Relaxed point defects in La2InCuS5 (Cmc21)

Each is one defect in a periodic cell, named by the atoms that it adds and removes. Nearby atoms may have rearranged, and its site needn't be the most stable one. Unless it was free, the lattice is the bulk crystal's, which may come from another functional.

S in place of one La atom (Cu6In6La11S31, charge -5), loosely relaxed in r2SCAN+rVV10:
54
Lattice="-5.9188 -8.2967 0 5.9188 -8.2967 0 0 0 11.6734" pbc="T T T"
La 2.013 -6.404 0.042
La -2.38 -6.437 0.084
S -2.032 -3.417 0.283
S 1.992 -3.409 0.273
S 0.029 -11.713 0.385
S -5.846 -8.361 1.165
S -1.976 -9.007 1.601
S 1.99 -8.977 1.587
In -1.991 -11.517 2.122
In 1.992 -11.483 2.145
S -0.038 -5.808 2.221
In -0.016 -2.823 2.183
Cu 4.016 -8.222 2.325
S 3.812 -5.785 2.347
Cu -3.957 -8.251 2.396
Cu 0.004 -8.142 2.402
S -3.817 -5.764 2.498
S -0.003 -11.576 3.94
S -2.167 -3.335 4.14
S 2.166 -3.344 4.115
La 0.001 -14.555 4.435
La 1.976 -6.261 4.509
S 3.957 -8.362 4.611
La -1.953 -6.265 4.555
S -3.947 -8.37 4.664
S 0.017 -8.367 4.683
La 0.003 -1.949 5.636
La -1.946 -10.225 5.815
La 1.961 -10.217 5.829
S -1.875 -13.212 6.242
S 1.874 -13.207 6.241
S 0.01 -4.847 6.173
S -1.911 -7.574 7.3
S 1.937 -7.578 7.314
S -0.002 -16.085 7.372
S -3.957 -10.787 7.881
S 3.971 -10.746 7.914
S 0.008 -10.757 7.987
In -1.943 -5.098 8.031
In 1.962 -5.107 8.05
In -0.004 -13.659 8.131
Cu -3.854 -8.407 8.075
Cu 3.871 -8.358 8.19
Cu 0.009 -8.389 8.276
S -2.04 -13.364 9.717
S 2.045 -13.294 9.662
S -0.007 -4.891 9.789
La -1.86 -10.473 10.318
La 1.9 -10.369 10.331
S -3.603 -8.472 10.291
La 0.003 -1.712 10.272
S 3.683 -8.338 10.429
S -0.034 -8.189 10.543
S 0.298 -14.948 11.668

S in place of one La atom (Cu6In6La11S31, charge -2, atomic moments summing to 0.8 μB), loosely relaxed in r2SCAN+rVV10:
54
Lattice="-5.9188 -8.2967 0 5.9188 -8.2967 0 0 0 11.6734" pbc="T T T"
La 2.07 -6.387 0.029
S 4.752 -7.11 0.055
S -0.014 -11.796 0.304
S -2.007 -3.473 0.325
S 2.015 -3.471 0.347
S 2.05 -9.004 1.508
S -1.914 -8.983 1.566
S 0.164 -0.949 1.624
In -1.928 -11.471 2.118
In 1.931 -11.547 2.094
Cu 4.158 -8.148 2.124
S -0.013 -5.876 2.197
In -0.017 -3.314 2.238
S -3.904 -5.869 2.289
Cu -3.881 -8.27 2.434
Cu 0.095 -8.307 2.43
S 3.829 -5.711 2.495
S 0.035 -11.532 3.936
S -2.009 -3.303 3.959
S 1.987 -3.266 4.011
La 0.014 -14.494 4.477
S 3.971 -8.339 4.506
La -1.981 -6.247 4.513
La 1.961 -6.22 4.567
S -3.929 -8.319 4.703
S 0.002 -8.322 4.695
La -1.965 -10.155 5.824
La 1.986 -10.15 5.779
La 0 -1.833 5.768
S -1.933 -13.112 6.174
S 1.971 -13.097 6.19
S -0.029 -4.784 6.199
S 0.088 -15.867 7.307
S 1.973 -7.574 7.332
S -1.935 -7.583 7.372
S -3.982 -10.695 7.954
S 0.016 -10.73 7.995
S 3.934 -10.665 7.988
Cu 4.005 -8.282 7.986
In -2.01 -5.088 8.015
In 1.929 -5.062 7.979
In -0.038 -13.458 8.109
Cu -3.895 -8.338 8.271
Cu 0.033 -8.34 8.273
S -2.111 -13.23 9.64
S 1.996 -13.294 9.714
S -0.026 -4.973 9.772
La -1.946 -10.324 10.311
S 3.92 -8.297 10.274
La 1.903 -10.388 10.363
La 0.049 -2.034 10.363
S -3.908 -8.338 10.518
S 0.007 -8.228 10.539
La -2.14 -6.453 11.665

S in place of one La atom (Cu6In6La11S31, charge -4, atomic moments summing to 0.7 μB), loosely relaxed in r2SCAN+rVV10:
54
Lattice="-5.9188 -8.2967 0 5.9188 -8.2967 0 0 0 11.6734" pbc="T T T"
S 0.411 -15.026 0.041
La 2.003 -6.422 0.019
La -2.358 -6.451 0.094
S -2.046 -3.443 0.282
S 1.995 -3.431 0.261
S 0.017 -11.761 0.358
S -5.841 -8.393 1.271
S -1.97 -8.999 1.591
S 1.974 -8.97 1.573
In -1.977 -11.51 2.102
In 1.975 -11.477 2.132
S -0.037 -5.794 2.197
In -0.007 -2.908 2.165
Cu 3.964 -8.174 2.327
S 3.812 -5.777 2.317
Cu 0.001 -8.154 2.419
Cu -3.917 -8.262 2.454
S -3.803 -5.748 2.51
S -0.002 -11.558 3.935
S -2.105 -3.292 4.103
S 2.12 -3.308 4.068
La 0.01 -14.538 4.443
La 1.962 -6.24 4.492
S 3.966 -8.344 4.6
La -1.934 -6.24 4.569
S 0.021 -8.353 4.689
S -3.939 -8.346 4.692
La 0.012 -1.917 5.693
La -1.95 -10.21 5.807
La 1.968 -10.202 5.822
S -1.902 -13.19 6.207
S 1.901 -13.175 6.225
S 0.02 -4.832 6.187
S -0.017 -16.02 7.34
S -1.922 -7.588 7.324
S 1.955 -7.596 7.322
S -3.947 -10.781 7.909
S 3.971 -10.757 7.934
S -0.001 -10.761 7.99
In -1.957 -5.115 8.025
In 1.979 -5.119 8.024
In -0.005 -13.599 8.102
Cu -3.904 -8.401 8.085
Cu 3.896 -8.371 8.201
Cu 0.016 -8.37 8.276
S -2.026 -13.357 9.715
S 2.03 -13.295 9.671
S -0.004 -4.935 9.776
La -1.91 -10.442 10.292
La 1.903 -10.357 10.307
S -3.742 -8.438 10.301
La -0.022 -1.879 10.283
S 3.754 -8.356 10.448
S -0.055 -8.222 10.544

S in place of one Cu atom (Cu5In6La12S31, charge +1), loosely relaxed in r2SCAN+rVV10:
54
Lattice="-5.9188 -8.2967 0 5.9188 -8.2967 0 0 0 11.6734" pbc="T T T"
La 1.969 -6.402 0.005
S -1.974 -3.462 0.3
S 1.96 -3.457 0.308
S -0.004 -11.713 0.382
S -0.007 -0.695 1.525
S -2.268 -9.017 1.613
S 2.26 -9.034 1.626
In -0.007 -3.158 2.141
In -1.997 -11.512 2.164
In 1.993 -11.533 2.164
S 0.02 -8.764 2.197
S -3.951 -5.857 2.185
S 3.952 -5.851 2.191
S -0.005 -5.655 2.197
Cu -4.114 -8.237 2.523
Cu 4.103 -8.233 2.525
S 0.001 -11.621 3.964
S -1.995 -3.238 3.967
S 1.989 -3.233 3.966
S 0.008 -8.371 4.294
La -1.984 -6.17 4.454
La 1.989 -6.165 4.458
La -0.003 -14.539 4.551
S -3.935 -8.277 4.76
S 3.937 -8.277 4.761
La -1.985 -10.18 5.83
La 1.991 -10.18 5.828
La -0.004 -1.837 5.83
S -1.984 -13.119 6.21
S 1.986 -13.125 6.21
S 0 -4.837 6.158
S -1.926 -7.614 7.319
S 1.928 -7.615 7.319
S -0.002 -15.892 7.417
In -0.003 -13.417 8.024
S -3.946 -10.744 8.006
S 0.002 -10.739 8.017
S 3.943 -10.745 8.006
In -1.96 -5.129 7.996
In 1.961 -5.131 7.994
Cu -3.909 -8.332 8.233
Cu 3.907 -8.333 8.241
Cu 0 -8.338 8.274
S -1.983 -13.299 9.792
S 1.972 -13.301 9.787
S 0.004 -5.018 9.761
La -1.991 -10.336 10.325
La 1.986 -10.348 10.314
La -0.005 -2.028 10.291
S 3.917 -8.253 10.512
S -3.933 -8.247 10.503
S 0.004 -8.281 10.593
La -0.009 -14.714 11.639
La -1.955 -6.403 11.649

La in place of one S atom (Cu6In6La13S29, charge +1), loosely relaxed in r2SCAN+rVV10:
54
Lattice="-5.9188 -8.2967 0 5.9188 -8.2967 0 0 0 11.6734" pbc="T T T"
La -0.026 -14.724 0.041
S -1.808 -3.56 0.154
S 0.015 -11.798 0.273
S 1.97 -3.455 0.485
S -2.029 -8.869 1.381
S -0.013 -0.823 1.586
In 2.944 -10.135 1.747
S 2.016 -7.727 1.965
S -3.988 -5.966 2.214
In -0.098 -3.318 2.218
Cu -0.127 -8.328 2.345
S -0.278 -5.842 2.267
Cu -3.969 -8.284 2.431
S -1.55 -13.953 2.462
In -2.346 -11.188 2.53
Cu 4.226 -7.98 2.498
La 0.698 -11.807 2.954
S -2.217 -3.295 3.969
S 1.62 -3.446 4.113
La 1.946 -6.36 4.391
La -2.088 -6.302 4.445
S 0.073 -9.077 4.482
La -0.015 -14.923 4.689
S -3.916 -8.532 4.692
S 3.914 -8.472 4.759
S 1.718 -13.051 5.946
La -2.075 -10.253 5.944
La -0.076 -2.019 5.891
S -1.955 -13.174 6.054
La 2.049 -10.105 6.147
S -0.115 -4.986 6.163
S -1.997 -7.638 7.326
S 1.945 -7.589 7.431
S -0.04 -15.989 7.475
In -0.034 -13.46 7.933
In 1.978 -5.095 7.895
In -1.943 -5.192 7.995
S -3.984 -10.785 8.072
S -0.069 -10.76 8.081
S 3.989 -10.811 8.119
Cu -3.922 -8.359 8.276
Cu -0.046 -8.351 8.288
Cu 3.888 -8.349 8.384
S 1.968 -13.383 9.625
S -1.957 -13.321 9.692
S 0.016 -5.012 9.689
La 1.935 -10.508 10.298
La 0.029 -2.045 10.341
La -1.975 -10.369 10.436
S -3.982 -8.268 10.535
S 0.051 -8.315 10.571
S 3.846 -8.349 10.67
La 1.949 -6.248 11.377
La -1.99 -6.454 11.612

La in place of one S atom (Cu6In6La13S29, charge +3), relaxed in r2SCAN+rVV10:
54
Lattice="-5.9188 -8.2967 0 5.9188 -8.2967 0 0 0 11.6734" pbc="T T T"
S 0.083 -11.749 0.228
S -2.087 -3.49 0.352
S 1.899 -3.471 0.439
S -1.764 -9.047 1.401
S 2.1 -8.836 1.386
S -0.117 -0.818 1.501
In -0.305 -3.524 2.023
S -3.863 -5.749 2.184
In -3.783 -10.1 2.292
S 0.09 -6.004 2.262
S 4.128 -5.842 2.274
Cu 0.156 -8.339 2.361
Cu -4.472 -7.769 2.36
In 2.227 -11.205 2.513
Cu 3.969 -8.163 2.454
La -0.894 -11.445 2.722
S -1.643 -3.398 4.102
S 2.232 -3.339 4.163
S -0.049 -8.89 4.54
La -1.883 -6.354 4.505
La 2.104 -6.345 4.498
La 0.068 -14.718 4.649
S -3.873 -8.422 4.599
S 4.012 -8.444 4.701
La 2.096 -10.208 5.935
La 0.094 -1.941 5.914
S -1.702 -13.016 6.02
S 2.029 -13.129 6.053
La -2.021 -10.084 6.209
S 0.14 -4.934 6.223
S 2.064 -7.595 7.308
S 0.1 -15.922 7.374
S -1.924 -7.536 7.402
In 0.075 -13.409 7.949
S 4.026 -10.751 8.043
In -1.917 -5.069 8.01
S 0.089 -10.708 8.074
In 1.936 -5.172 8.077
S -3.964 -10.773 8.154
Cu 0.082 -8.302 8.21
Cu 4.022 -8.32 8.2
Cu -3.866 -8.322 8.302
S -1.967 -13.282 9.691
S 2.011 -13.284 9.7
S 0.011 -4.994 9.842
La 2.008 -10.269 10.331
La -0.005 -2.018 10.336
La -1.918 -10.368 10.384
S 0.021 -8.225 10.492
S 4.022 -8.206 10.472
S -3.929 -8.267 10.578
La 0.04 -14.619 11.588
La -1.976 -6.427 11.597
La 2.047 -6.417 11.644

La in place of one S atom (Cu6In6La13S29, charge +5), relaxed in r2SCAN+rVV10:
54
Lattice="-5.9188 -8.2967 0 5.9188 -8.2967 0 0 0 11.6734" pbc="T T T"
S -1.829 -3.47 0.219
S 1.83 -3.468 0.225
S 0.026 -11.602 0.781
S -2.001 -8.809 1.527
S 2 -8.781 1.524
S 0.002 -0.658 1.595
In -2.577 -11.144 1.999
In 2.576 -11.119 1.979
In -0.006 -3.209 2.202
S -0.005 -5.921 2.276
S -4.027 -5.75 2.293
S 4.025 -5.728 2.297
Cu -0.003 -8.274 2.418
Cu -3.967 -8.145 2.379
Cu 3.976 -8.138 2.372
La 0.014 -12.182 3.562
S -1.964 -3.367 3.976
S 1.944 -3.371 3.985
S 0 -9.439 4.373
La -2.023 -6.308 4.474
La 2.021 -6.308 4.47
La 0.003 -15.18 4.596
S -3.807 -8.546 4.65
S 3.811 -8.545 4.641
S -1.725 -13.079 5.873
S 1.735 -13.078 5.88
La 0 -2.013 5.894
S -0.001 -4.911 6.142
La -2.066 -10.138 6.181
La 2.062 -10.127 6.184
S -1.968 -7.485 7.332
S 1.983 -7.483 7.338
S 0.007 -15.998 7.387
In 0.002 -13.446 7.896
S -4.003 -10.765 8.128
S 4.005 -10.765 8.124
In -1.905 -5.079 8.088
In 1.902 -5.074 8.088
S -0.001 -10.667 8.16
Cu 0.006 -8.269 8.241
Cu 3.91 -8.253 8.277
Cu -3.891 -8.246 8.276
S -1.915 -13.233 9.708
S 1.915 -13.231 9.707
S -0.002 -4.945 9.83
La 0.002 -1.86 10.3
La -1.956 -10.274 10.361
La 1.957 -10.269 10.351
S -3.922 -8.185 10.526
S -0.003 -8.198 10.515
S 3.924 -8.185 10.528
La -1.983 -6.39 11.625
La 1.982 -6.383 11.616
La 0.004 -14.613 11.661

La in place of one S atom (Cu6In6La13S29, charge -1), loosely relaxed in r2SCAN+rVV10:
54
Lattice="-5.9188 -8.2967 0 5.9188 -8.2967 0 0 0 11.6734" pbc="T T T"
S -0.031 -11.694 0.41
S -1.898 -3.359 0.417
S 1.895 -3.346 0.421
S 0.001 -0.292 1.392
S -2.011 -8.921 1.546
S 1.996 -8.987 1.599
S -3.854 -5.805 2.044
S 3.842 -5.818 2.028
In 2.011 -11.458 2.244
In -1.97 -11.395 2.189
S -0.015 -5.852 2.193
In 0 -2.917 2.191
Cu -0.007 -8.161 2.361
Cu -3.958 -8.318 2.466
Cu 3.951 -8.3 2.458
La 0.001 -14.515 3.939
S 0.014 -11.598 3.928
S 2.389 -3.451 4.104
S -2.369 -3.489 4.224
La 2.01 -6.369 4.4
La -1.99 -6.366 4.517
S 0.036 -8.455 4.628
S -4.095 -8.407 4.775
S 4.136 -8.379 4.787
La 0.035 -2.342 5.226
La -1.901 -10.313 5.881
La 1.98 -10.234 5.946
S 0.15 -5.003 6.052
S 1.534 -13.704 6.218
S -1.815 -13.523 6.315
La -0.007 -16.016 7.193
S -1.778 -7.676 7.159
S 1.812 -7.56 7.266
S 4.223 -10.5 7.819
S -4.018 -10.649 7.908
In 2.007 -5.072 7.924
In -2.078 -5.047 7.855
S 0.034 -10.723 8.144
In 0.01 -13.243 8.356
Cu -3.32 -8.479 8.356
Cu 3.342 -8.514 8.384
Cu -0.002 -8.268 8.362
S 0.034 -4.975 9.704
S -2.235 -13.15 9.914
S 2.166 -13.127 9.988
La -0.013 -2.07 10.326
S -4.06 -8.167 10.361
S 3.973 -8.16 10.44
La -2.01 -10.313 10.478
La 1.965 -10.309 10.531
S -0.02 -8.234 10.586
La -0.028 -14.529 11.462
La -1.927 -6.295 11.651
La 1.894 -6.297 11.658

La in place of one S atom (Cu6In6La13S29, charge -3), loosely relaxed in r2SCAN+rVV10:
54
Lattice="-5.9188 -8.2967 0 5.9188 -8.2967 0 0 0 11.6734" pbc="T T T"
S -0.002 -11.608 0.49
S -1.954 -3.271 0.478
S 1.95 -3.27 0.473
S 0.001 -0.31 1.311
S -2.025 -8.85 1.551
S 2.021 -8.847 1.555
S -3.879 -5.778 2.061
S 3.879 -5.78 2.057
In -1.986 -11.347 2.208
In 1.985 -11.347 2.216
S -0.004 -5.796 2.172
In 0.001 -2.871 2.229
Cu -0.004 -8.107 2.307
Cu -3.996 -8.24 2.44
Cu 3.998 -8.239 2.435
La -0.002 -14.494 4.003
S -0.002 -11.608 3.96
S -2.359 -3.527 4.136
S 2.372 -3.522 4.135
La 1.999 -6.457 4.397
La -1.997 -6.449 4.402
S -0.001 -8.527 4.542
S -4.158 -8.464 4.743
S 4.167 -8.466 4.736
La 0.007 -2.454 5.302
La -1.934 -10.393 5.906
La 1.944 -10.4 5.906
S 0.009 -5.133 5.968
S -1.709 -13.695 6.22
S 1.704 -13.689 6.222
S -1.806 -7.799 7.058
S 1.809 -7.807 7.055
La -0.006 -16.041 7.153
S -4.124 -10.653 7.889
S 4.152 -10.642 7.878
In -1.97 -5.239 8.048
S 0.001 -10.764 8.143
In 1.975 -5.252 8.056
Cu -3.373 -8.563 8.285
Cu 3.371 -8.565 8.288
Cu 0 -8.306 8.273
In 0.007 -13.292 8.376
S -2.033 -13.006 10.113
S 2.04 -13.007 10.111
S -0.006 -4.793 10.107
S -4.011 -8.054 10.309
S 3.997 -8.053 10.315
La -0.002 -1.966 10.358
La -1.982 -10.222 10.516
La 1.974 -10.217 10.531
S -0.006 -8.135 10.497
La 0.001 -14.453 11.532
La -1.944 -6.192 11.636
La 1.935 -6.189 11.633

La in place of one S atom (Cu6In6La13S29, charge +2, atomic moments summing to 0.6 μB), loosely relaxed in r2SCAN+rVV10:
54
Lattice="-5.9188 -8.2967 0 5.9188 -8.2967 0 0 0 11.6734" pbc="T T T"
La -0.032 -14.721 0.018
S -1.831 -3.579 0.158
S -0.007 -11.789 0.295
S 1.904 -3.504 0.42
S -2.012 -8.967 1.456
S -0.032 -0.814 1.601
In 2.987 -10.049 1.717
S 2.04 -7.638 1.969
S -3.987 -5.999 2.203
In -0.119 -3.337 2.224
In -2.386 -11.321 2.321
Cu -0.087 -8.328 2.337
S -0.307 -5.859 2.287
Cu -3.961 -8.301 2.442
S -1.513 -13.875 2.524
Cu 4.238 -7.926 2.527
La 0.786 -11.826 2.942
S -2.213 -3.283 3.958
S 1.732 -3.418 4.066
S 0.065 -9.177 4.442
La 1.954 -6.34 4.421
La -2.09 -6.295 4.462
La -0.007 -14.911 4.747
S -3.922 -8.524 4.712
S 3.911 -8.454 4.768
La -0.07 -2.008 5.871
S 1.742 -13.041 5.965
La -2.074 -10.223 5.992
S -1.942 -13.148 6.081
S -0.087 -4.964 6.127
La 2.048 -10.094 6.159
S -1.988 -7.614 7.335
S 1.941 -7.576 7.447
S -0.038 -15.993 7.502
In 1.968 -5.077 7.885
In -0.038 -13.457 7.951
In -1.957 -5.164 7.984
S -4 -10.772 8.076
S -0.067 -10.753 8.092
S 3.991 -10.804 8.112
Cu -3.909 -8.345 8.289
Cu -0.045 -8.347 8.296
Cu 3.882 -8.347 8.389
S 1.956 -13.394 9.639
S -1.967 -13.326 9.699
S -0.013 -5.009 9.666
La 1.923 -10.526 10.299
La 0 -2.044 10.327
La -1.99 -10.38 10.402
S -3.98 -8.28 10.557
S 0.014 -8.336 10.584
S 3.832 -8.368 10.679
La 1.913 -6.305 11.289
La -2.002 -6.472 11.642

La in place of one S atom (Cu6In6La13S29, charge +4, atomic moments summing to 0.7 μB), loosely relaxed in r2SCAN+rVV10:
54
Lattice="-5.9188 -8.2967 0 5.9188 -8.2967 0 0 0 11.6734" pbc="T T T"
S -1.795 -3.502 0.166
S 1.887 -3.449 0.344
S 0.225 -11.627 0.654
S -1.969 -8.803 1.465
S 2.018 -8.787 1.525
S -0.004 -0.723 1.596
In 2.62 -11.12 1.896
In -0.046 -3.243 2.217
In -2.706 -11.016 2.308
Cu -3.962 -8.173 2.34
S -0.017 -5.932 2.269
S -4.026 -5.797 2.278
S 4.049 -5.747 2.289
Cu 0.005 -8.31 2.398
Cu 3.994 -8.105 2.363
La 0.026 -12.019 3.413
S -2.052 -3.373 3.956
S 1.689 -3.438 4.124
La -0.005 -15.111 4.537
S 0.001 -9.225 4.466
La 1.997 -6.359 4.461
La -2.034 -6.34 4.457
S -3.835 -8.563 4.633
S 3.825 -8.538 4.654
S -1.741 -13.062 5.805
S 1.716 -13.063 5.851
La -0.039 -1.977 5.93
La -2.089 -10.167 6.162
La 2.054 -10.134 6.181
S -0.076 -4.922 6.186
S -2.007 -7.524 7.328
S 1.993 -7.48 7.348
S -0.004 -15.963 7.373
In 0.006 -13.413 7.847
S 4.011 -10.759 8.146
In -1.883 -5.114 8.087
In 1.904 -5.073 8.087
S -3.994 -10.776 8.161
S -0.014 -10.66 8.163
Cu -0.006 -8.267 8.205
Cu -3.93 -8.271 8.283
Cu 3.92 -8.267 8.285
S 1.954 -13.25 9.649
S -1.896 -13.246 9.699
S 0.036 -4.952 9.845
La 1.987 -10.263 10.311
La 0.039 -1.883 10.348
La -1.914 -10.316 10.47
S -3.901 -8.209 10.529
S 0.024 -8.2 10.496
S 3.954 -8.189 10.541
La -1.959 -6.408 11.603
La 2.004 -6.367 11.647
La 0.04 -14.628 11.655

La in place of one S atom (Cu6In6La13S29, charge -2, atomic moments summing to 0.5 μB), loosely relaxed in r2SCAN+rVV10:
54
Lattice="-5.9188 -8.2967 0 5.9188 -8.2967 0 0 0 11.6734" pbc="T T T"
La 1.914 -6.274 0.005
S -0.072 -11.658 0.432
S -1.883 -3.347 0.435
S 1.938 -3.32 0.456
S 0.001 -0.299 1.356
S -2.019 -8.877 1.548
S 2.005 -8.944 1.596
S -3.873 -5.797 2.043
S 3.862 -5.798 2.045
In -1.975 -11.354 2.203
In 2.005 -11.438 2.227
S -0.019 -5.831 2.181
In 0.013 -2.895 2.209
Cu -0.004 -8.143 2.348
Cu -3.975 -8.274 2.455
Cu 3.971 -8.269 2.454
S 0.021 -11.6 3.943
La -0.006 -14.511 3.984
S 2.386 -3.48 4.116
S -2.36 -3.501 4.21
La 2.013 -6.41 4.383
La -1.993 -6.4 4.463
S 0.041 -8.48 4.602
S -4.127 -8.431 4.76
S 4.141 -8.415 4.776
La 0.033 -2.38 5.257
La -1.896 -10.351 5.886
La 1.979 -10.278 5.954
S 0.139 -5.049 6.018
S 1.574 -13.702 6.195
S -1.81 -13.603 6.3
S -1.791 -7.745 7.067
La -0.022 -16.063 7.223
S 1.791 -7.595 7.235
S -4.024 -10.668 7.912
S 4.217 -10.498 7.851
In -2.047 -5.103 7.923
In 1.988 -5.108 7.943
S 0.034 -10.746 8.142
In 0.037 -13.273 8.349
Cu -3.321 -8.499 8.314
Cu -0.033 -8.306 8.306
Cu 3.325 -8.511 8.375
S 0.097 -4.925 9.828
S -2.211 -13.124 9.917
S 2.087 -13.068 10.078
S -4.051 -8.113 10.31
S 3.975 -8.124 10.417
La -0.007 -2.038 10.35
La -2.011 -10.294 10.473
S -0.027 -8.195 10.54
La 1.965 -10.279 10.55
La -0.038 -14.498 11.479
La -1.929 -6.265 11.624

La in place of one S atom (Cu6In6La13S29, charge -4, atomic moments summing to 0.5 μB), loosely relaxed in r2SCAN+rVV10:
54
Lattice="-5.9188 -8.2967 0 5.9188 -8.2967 0 0 0 11.6734" pbc="T T T"
S -0.002 -11.578 0.5
S -1.967 -3.258 0.495
S 1.971 -3.26 0.496
S 0.001 -0.32 1.283
S -2.033 -8.837 1.529
S 2.034 -8.84 1.53
S -3.902 -5.781 2.078
S 3.904 -5.781 2.079
In -1.975 -11.341 2.216
In 1.976 -11.346 2.218
S -0.002 -5.79 2.164
In 0.001 -2.867 2.232
Cu 0.001 -8.101 2.257
Cu -4.005 -8.24 2.434
Cu 4.007 -8.237 2.432
S -0.001 -11.628 3.97
La 0 -14.531 4.092
S -2.359 -3.531 4.133
S 2.368 -3.529 4.136
La -2 -6.458 4.376
La 1.999 -6.459 4.379
S 0.002 -8.53 4.489
S -4.147 -8.482 4.734
S 4.148 -8.483 4.73
La 0.005 -2.448 5.304
La -1.936 -10.393 5.919
La 1.945 -10.399 5.921
S -0.001 -5.134 5.945
S -1.72 -13.691 6.245
S 1.729 -13.68 6.246
S -1.777 -7.816 7.01
S 1.768 -7.819 7.014
La -0.009 -16.15 7.279
S -4.13 -10.635 7.9
S 4.139 -10.635 7.901
S -0.002 -10.781 8.142
In -1.955 -5.283 8.08
In 1.964 -5.279 8.078
Cu 3.31 -8.559 8.265
Cu -3.325 -8.55 8.261
Cu -0.009 -8.345 8.254
In 0.01 -13.319 8.372
S -2.018 -12.983 10.128
S 2.022 -12.982 10.135
S 0.007 -4.756 10.172
S -4.01 -8.023 10.263
S 4.006 -8.024 10.263
La 0.002 -1.95 10.365
La -1.99 -10.203 10.498
La 1.986 -10.203 10.504
S -0.003 -8.105 10.473
La 0.002 -14.439 11.54
La -1.953 -6.176 11.628
La 1.954 -6.176 11.634

La in place of one Cu atom (Cu5In6La13S30, charge +2), loosely relaxed in r2SCAN+rVV10:
54
Lattice="-5.9188 -8.2967 0 5.9188 -8.2967 0 0 0 11.6734" pbc="T T T"
S -1.893 -3.565 0.293
S 1.883 -3.565 0.297
S -0.005 -11.627 0.433
S -2.471 -9.183 1.305
S 2.467 -9.185 1.307
S 0 -0.702 1.526
In -2.17 -11.656 2.114
In 2.164 -11.656 2.116
In -0.005 -3.201 2.126
La -0.004 -8.967 2.223
S -0.001 -6.034 2.156
S -3.933 -5.897 2.193
S 3.929 -5.899 2.195
Cu -4.07 -8.274 2.534
Cu 4.07 -8.281 2.536
S -0.001 -11.439 3.898
S -1.928 -3.279 3.929
S 1.924 -3.279 3.926
La -0.001 -14.499 4.516
La -1.982 -6.172 4.573
La 1.984 -6.172 4.571
S -3.912 -8.275 4.751
S 3.914 -8.275 4.752
S 0.002 -8.228 4.886
La -0.001 -1.802 5.815
La -1.975 -10.115 5.89
La 1.974 -10.115 5.891
S -1.954 -13.061 6.192
S 1.957 -13.063 6.192
S 0.002 -4.766 6.198
S 0 -15.837 7.326
S -1.957 -7.562 7.472
S 1.959 -7.563 7.473
In 0 -13.377 8.007
S -3.961 -10.709 8.01
S 3.962 -10.708 8.011
In -1.973 -5.071 7.999
In 1.975 -5.073 7.999
S 0 -10.681 8.055
Cu -3.975 -8.284 8.201
Cu 3.975 -8.284 8.204
Cu 0 -8.275 8.391
S -0.001 -5.003 9.746
S 1.943 -13.25 9.784
S -1.948 -13.249 9.784
La -2.026 -10.325 10.284
La 2.025 -10.326 10.286
La -0.002 -2.011 10.288
S -4.009 -8.213 10.45
S 4.003 -8.215 10.453
S -0.002 -8.282 10.719
La -2.028 -6.405 11.53
La 2.027 -6.405 11.531
La -0.003 -14.697 11.658

Cu in place of one S atom (Cu7In6La12S29, charge +1), loosely relaxed in r2SCAN+rVV10:
54
Lattice="-5.9188 -8.2967 0 5.9188 -8.2967 0 0 0 11.6734" pbc="T T T"
La -0.001 -14.604 0.047
S -0.004 -11.689 0.345
S -1.972 -3.443 0.383
S 1.968 -3.446 0.385
S -2.033 -8.935 1.544
S 2.029 -8.937 1.539
S -0.002 -0.65 1.58
S -0.004 -5.828 2.144
In -1.979 -11.418 2.161
In 1.974 -11.419 2.16
S -3.932 -5.82 2.175
S 3.925 -5.82 2.174
In -0.003 -3.146 2.174
Cu 0 -8.229 2.341
Cu -3.974 -8.254 2.526
Cu 3.97 -8.253 2.521
S 0.001 -11.542 3.913
S -1.995 -3.278 3.941
S 1.991 -3.279 3.936
La -0.001 -14.461 4.375
La -1.97 -6.269 4.457
La 1.966 -6.269 4.455
S 0 -8.342 4.617
S -4.038 -8.274 4.826
S 4.038 -8.273 4.82
La 0.002 -1.962 5.721
La -1.96 -10.158 5.837
La 1.958 -10.155 5.839
S -1.986 -13.138 6.147
S 0.002 -4.851 6.147
S 1.989 -13.137 6.155
S -1.882 -7.556 7.333
S 1.885 -7.556 7.333
In 0.005 -13.785 7.898
S 0.001 -10.804 8.012
S -3.994 -10.669 7.971
S 3.999 -10.666 7.97
In -1.986 -5.09 7.974
In 1.994 -5.091 7.973
Cu 3.683 -8.382 8.248
Cu -3.674 -8.385 8.255
Cu 0.001 -8.423 8.259
Cu 0.002 -16.055 8.993
S 0.001 -5.038 9.743
S -2.074 -13.259 9.823
S 2.073 -13.254 9.814
La -1.975 -10.356 10.307
La 1.971 -10.354 10.307
La 0.002 -2.184 10.396
S -4.078 -8.252 10.461
S -0.003 -8.291 10.527
S 4.072 -8.253 10.459
La -1.972 -6.409 11.627
La 1.967 -6.408 11.627

Cu in place of one S atom (Cu7In6La12S29, charge +3), loosely relaxed in r2SCAN+rVV10:
54
Lattice="-5.9188 -8.2967 0 5.9188 -8.2967 0 0 0 11.6734" pbc="T T T"
La 0.002 -14.701 0.03
S -1.895 -3.469 0.338
S 1.894 -3.464 0.338
S -0.003 -11.676 0.685
S -2.026 -8.999 1.528
S 2.006 -9.007 1.544
S -0.007 -0.642 1.561
Cu -0.016 -8.028 1.899
In -2.318 -11.563 2.165
In 2.333 -11.58 2.165
S 0.001 -5.845 2.242
In 0.005 -3.105 2.211
S -3.952 -5.854 2.258
S 3.951 -5.854 2.26
Cu -3.952 -8.276 2.445
Cu 3.935 -8.272 2.446
Cu 0.019 -10.307 2.563
S -1.895 -3.366 4.026
S 1.908 -3.363 4.026
S 0.001 -8.956 4.438
La 0 -14.691 4.517
La -1.979 -6.365 4.494
La 1.989 -6.363 4.495
S -3.942 -8.409 4.709
S 3.95 -8.411 4.71
La 0.003 -1.874 5.905
La -2.052 -10.183 5.994
La 2.057 -10.177 5.996
S -1.891 -13.114 6.092
S 1.903 -13.115 6.093
S 0.004 -4.896 6.175
S 0.005 -15.909 7.396
S -1.959 -7.572 7.356
S 1.966 -7.572 7.354
In 0.002 -13.42 7.979
In -1.966 -5.094 7.998
In 1.973 -5.096 8
S -3.968 -10.752 8.102
S 0.004 -10.706 8.092
S 3.97 -10.748 8.099
Cu -3.923 -8.297 8.272
Cu 0.004 -8.304 8.265
Cu 3.932 -8.288 8.271
S -1.929 -13.265 9.798
S 1.926 -13.264 9.796
S 0.002 -4.988 9.788
La -0.007 -1.964 10.335
La -1.976 -10.304 10.377
La 1.978 -10.304 10.381
S -3.94 -8.229 10.535
S 3.929 -8.224 10.537
S -0.001 -8.233 10.553
La -1.995 -6.387 11.612
La 1.988 -6.384 11.618
